Relaxed structures from a DFT study of these cases:
- solid Cd(C11H22N2PSSe)2 (C11H22N2PSSe has SMILES CC(C)P(=S)(N=C([Se-])N1CCCC1)C(C)C); molecular crystal, 2 formula units per primitive cell, an ordered model of a disordered crystal
- gaseous Cd(C11H22N2PSSe)2 (C11H22N2PSSe has SMILES CC(C)P(=S)(N=C([Se-])N1CCCC1)C(C)C); 2 formula units per primitive cell, an ordered model of a disordered crystal

They can include metastable forms, forms that only their symmetry keeps from distorting, and reference structures, such as a clean host or a free molecule. Many lattices were held, and may come from another functional.

The crystal (Cd(C11H22N2PSSe)2), relaxed in rev-vdW-DF2 with the lattice free:
{"group": "P-1", "cell": {"a": 9.596, "b": 10.324, "c": 16.565, "alpha": 104.16, "beta": 101.53, "gamma": 102.35}, "sites": [["C", "2i", 0.0183, 0.5619, 0.3876], ["C", "2i", 0.0213, 0.5646, 0.1572], ["C", "2i", 0.0345, 0.1228, 0.4218], ["C", "2i", 0.0401, 0.7781, 0.0097], ["C", "2i", 0.09, 0.1956, 0.9543], ["C", "2i", 0.1223, 0.9162, 0.3555], ["C", "2i", 0.1241, 0.7204, 0.0751], ["C", "2i", 0.13, 0.0692, 0.3649], ["C", "2i", 0.1343, 0.3204, 0.9214], ["C", "2i", 0.1445, 0.4994, 0.6632], ["C", "2i", 0.2333, 0.5864, 0.6182], ["C", "2i", 0.325, 0.125, 0.7672], ["C", "2i", 0.3613, 0.6611, 0.829], ["C", "2i", 0.3749, 0.2776, 0.5782], ["C", "2i", 0.387, 0.7355, 0.9249], ["C", "2i", 0.4026, 0.0391, 0.7115], ["C", "2i", 0.4041, 0.0749, 0.2532], ["C", "2i", 0.4134, 0.773, 0.4797], ["C", "2i", 0.4183, 0.1826, 0.5064], ["C", "2i", 0.4359, 0.5432, 0.8177], ["C", "2i", 0.436, 0.1804, 0.8568], ["C", "2i", 0.4962, 0.0561, 0.8626], ["Cd", "2i", 0.1865, 0.3283, 0.2445], ["H", "2i", 0.0012, 0.3009, 0.0542], ["H", "2i", 0.0061, 0.8524, 0.3272], ["H", "2i", 0.0271, 0.6337, 0.4511], ["H", "2i", 0.045, 0.234, 0.431], ["H", "2i", 0.0523, 0.0981, 0.9002], ["H", "2i", 0.0638, 0.1062, 0.4856], ["H", "2i", 0.0685, 0.4794, 0.3993], ["H", "2i", 0.0828, 0.9347, 0.6092], ["H", "2i", 0.084, 0.6195, 0.3536], ["H", "2i", 0.0889, 0.0785, 0.2997], ["H", "2i", 0.1104, 0.872, 0.0031], ["H", "2i", 0.1608, 0.9, 0.4186], ["H", "2i", 0.1822, 0.188, 0.003], ["H", "2i", 0.1826, 0.6479, 0.0463], ["H", "2i", 0.1834, 0.2997, 0.8667], ["H", "2i", 0.1883, 0.8762, 0.3131], ["H", "2i", 0.1919, 0.6773, 0.6147], ["H", "2i", 0.1927, 0.4136, 0.6714], ["H", "2i", 0.2051, 0.8048, 0.1297], ["H", "2i", 0.2129, 0.4111, 0.9733], ["H", "2i", 0.2206, 0.523, 0.5517], ["H", "2i", 0.2215, 0.0571, 0.7702], ["H", "2i", 0.2567, 0.2441, 0.5753], ["H", "2i", 0.2977, 0.2078, 0.7414], ["H", "2i", 0.3228, 0.8119, 0.9354], ["H", "2i", 0.3259, 0.9463, 0.6613], ["H", "2i", 0.3527, 0.6243, 0.6506], ["H", "2i", 0.3556, 0.6597, 0.9594], ["H", "2i", 0.3586, 0.7708, 0.414], ["H", "2i", 0.377, 0.6675, 0.4851], ["H", "2i", 0.3776, 0.844, 0.5272], ["H", "2i", 0.3813, 0.46, 0.841], ["H", "2i", 0.3833, 0.0733, 0.5067], ["H", "2i", 0.3856, 0.2133, 0.9095], ["H", "2i", 0.3943, 0.9162, 0.0919], ["H", "2i", 0.4014, 0.3851, 0.5749], ["H", "2i", 0.4079, 0.7369, 0.7978], ["H", "2i", 0.4188, 0.9799, 0.881], ["H", "2i", 0.4357, 0.4982, 0.7501], ["H", "2i", 0.4399, 0.2788, 0.6414], ["H", "2i", 0.4476, 0.4158, 0.1438], ["H", "2i", 0.4693, 0.1, 0.6794], ["H", "2i", 0.4735, 0.7309, 0.1406], ["H", "2i", 0.4944, 0.2095, 0.0473], ["N", "2i", 0.0069, 0.6477, 0.1065], ["N", "2i", 0.0981, 0.4936, 0.8241], ["N", "2i", 0.4131, 0.1057, 0.3362], ["N", "2i", 0.4973, 0.0031, 0.2263], ["P", "2i", 0.1626, 0.5996, 0.775], ["P", "2i", 0.3232, 0.1808, 0.3973], ["S", "2i", 0.0931, 0.7735, 0.7784], ["S", "2i", 0.3289, 0.3805, 0.4026], ["Se", "2i", 0.2227, 0.5535, 0.1951], ["Se", "2i", 0.2722, 0.1153, 0.1634]]}

A free molecule (22 C, 1 Cd, 44 H, 4 N, 2 P, 2 S and 2 Se atoms), relaxed in rev-vdW-DF2:
77
pbc="F F F"
H -2.515 -0.426 -1.784
H -3.273 -1.417 -3.059
H -2.581 0.172 -3.458
H -1.739 -2.585 -4.841
H 0.019 -2.263 -4.817
H -1.122 -0.979 -5.285
H -3.251 -5.226 -2.51
H -3.277 -3.541 -3.071
H -3.176 -3.895 -1.327
H -1.044 -5.226 -0.459
H 0.348 -5.418 -1.556
H -1.148 -6.356 -1.837
H -0.6 6.292 0.291
H 0.083 4.769 -0.345
H 0.313 5.201 1.37
H -1.737 5.112 2.997
H -3.358 4.768 2.337
H -2.519 6.271 1.894
H -3.846 1.743 -0.21
H -4.305 3.276 0.577
H -5.022 1.744 1.13
H -3.705 0.106 2.538
H -1.95 0.323 2.78
H -2.587 -0.076 1.166
H 2.822 -4.331 -4.1
H 2.782 -4.828 -2.394
H 4.493 -1.161 -3.301
H 5.004 -1.969 -1.803
H 2.897 1.469 4.373
H 1.682 0.984 5.579
H -0.528 3.765 4.799
H 0.908 4.583 4.146
H 5.2 -4.783 -2.203
H 5.055 -5.313 -3.897
H 5.256 -2.981 -4.695
H 6.489 -3.053 -3.412
H 2.966 2.605 6.881
H 3.265 3.616 5.444
H 1.375 4.783 6.536
H 0.575 3.231 6.886
H -0.303 -0.579 -2.985
H -0.993 -4.453 -3.441
H -2.382 4.548 0.03
H -3.185 2.53 2.702
N 1.049 -2.978 -2.302
N -0.365 2.736 2.445
S -1.01 -2.232 -0.059
S -0.847 1.987 -0.619
Se 2.293 -0.363 -1.77
Se 1.168 0.219 2.593
C 2.122 -2.219 -2.283
C 0.515 1.975 3.049
N 3.272 -2.794 -2.707
N 1.035 2.466 4.202
C -2.444 -0.729 -2.838
C -0.97 -1.831 -4.604
C -2.842 -4.22 -2.325
C -0.749 -5.383 -1.508
C -0.396 5.236 0.527
C -2.373 5.199 2.103
C -4.096 2.21 0.755
C -2.782 0.501 2.083
C 3.322 -4.205 -3.121
C 4.584 -2.14 -2.81
C 2.088 1.845 5.015
C 0.571 3.739 4.776
C 4.822 -4.497 -3.199
C 5.413 -3.145 -3.616
C 2.519 2.979 5.949
C 1.218 3.761 6.164
C -1.081 -1.35 -3.151
C -1.313 -4.27 -2.399
C -1.702 4.527 0.901
C -2.966 1.988 1.764
P -0.515 -2.665 -1.973
P -1.376 2.733 1.189
Cd 0.45 -0.112 0.103

A free molecule (22 C, 1 Cd, 44 H, 4 N, 2 P, 2 S and 2 Se atoms), relaxed in rev-vdW-DF2:
77
pbc="F F F"
H -3.135 -1.304 -1.811
H -3.177 -1.996 -3.46
H -3.164 -0.232 -3.232
H -0.974 -1.786 -4.977
H 0.422 -0.909 -4.292
H -1.063 -0.029 -4.721
H -1.34 -6.221 -1.842
H -0.832 -5.118 -0.53
H 0.279 -5.469 -1.879
H -0.226 -4.426 -4.263
H -1.827 -3.681 -4.522
H -1.708 -5.409 -4.132
H -0.031 5.155 1.555
H -1.05 6.184 0.511
H -0.264 4.726 -0.16
H -2.925 5.996 2.15
H -2.04 4.886 3.225
H -3.642 4.43 2.585
H -3.935 1.377 0.029
H -4.495 2.873 0.823
H -5.082 1.293 1.393
H -2.508 -0.331 1.37
H -3.609 -0.242 2.766
H -1.872 0.114 2.974
H 4.999 -1.869 -1.875
H 4.475 -0.953 -3.305
H 2.76 -4.675 -2.661
H 2.792 -4.047 -4.323
H 2.917 1.634 4.452
H 1.774 1.036 5.678
H -0.68 3.628 4.976
H 0.668 4.569 4.302
H 5.223 -2.667 -4.836
H 6.466 -2.837 -3.572
H 5.181 -4.648 -2.484
H 5.022 -5.051 -4.212
H 2.944 2.747 6.972
H 3.126 3.793 5.541
H 1.17 4.788 6.682
H 0.51 3.172 7.034
H -0.901 -0.283 -2.288
H -2.403 -3.975 -2.121
H -2.694 4.306 0.262
H -3.281 2.216 2.928
N 1.04 -2.837 -2.392
N -0.49 2.633 2.614
S -0.877 -2.312 0.032
S -0.973 1.881 -0.444
Se 2.286 -0.27 -1.692
Se 1.262 0.258 2.698
C 2.116 -2.083 -2.332
C 0.468 1.947 3.187
N 3.257 -2.624 -2.82
N 0.974 2.471 4.332
C -2.766 -1.182 -2.841
C -0.676 -0.972 -4.301
C -0.776 -5.303 -1.612
C -1.274 -4.418 -3.924
C -0.758 5.144 0.728
C -2.696 4.936 2.342
C -4.202 1.827 0.998
C -2.73 0.226 2.294
C 4.569 -1.966 -2.888
C 3.299 -4 -3.341
C 2.093 1.933 5.116
C 0.417 3.695 4.93
C 5.389 -2.911 -3.773
C 4.797 -4.288 -3.453
C 2.447 3.091 6.054
C 1.091 3.759 6.303
C -1.235 -1.149 -2.886
C -1.351 -4.133 -2.42
C -1.997 4.331 1.12
C -3.038 1.694 1.984
P -0.498 -2.569 -1.946
P -1.525 2.566 1.381
Cd 0.484 -0.138 0.24
